Relaxed crystal structures

Ba2CdAs2 (P-4m2), relaxed in PBE:
{"group": "P-4m2", "cell": {"a": 4.711, "c": 7.44}, "sites": [["Cd", "1a", 0, 0, 0], ["As", "2g", 0, 0.5, 0.224], ["Ba", "2g", 0, 0.5, 0.6883]]}
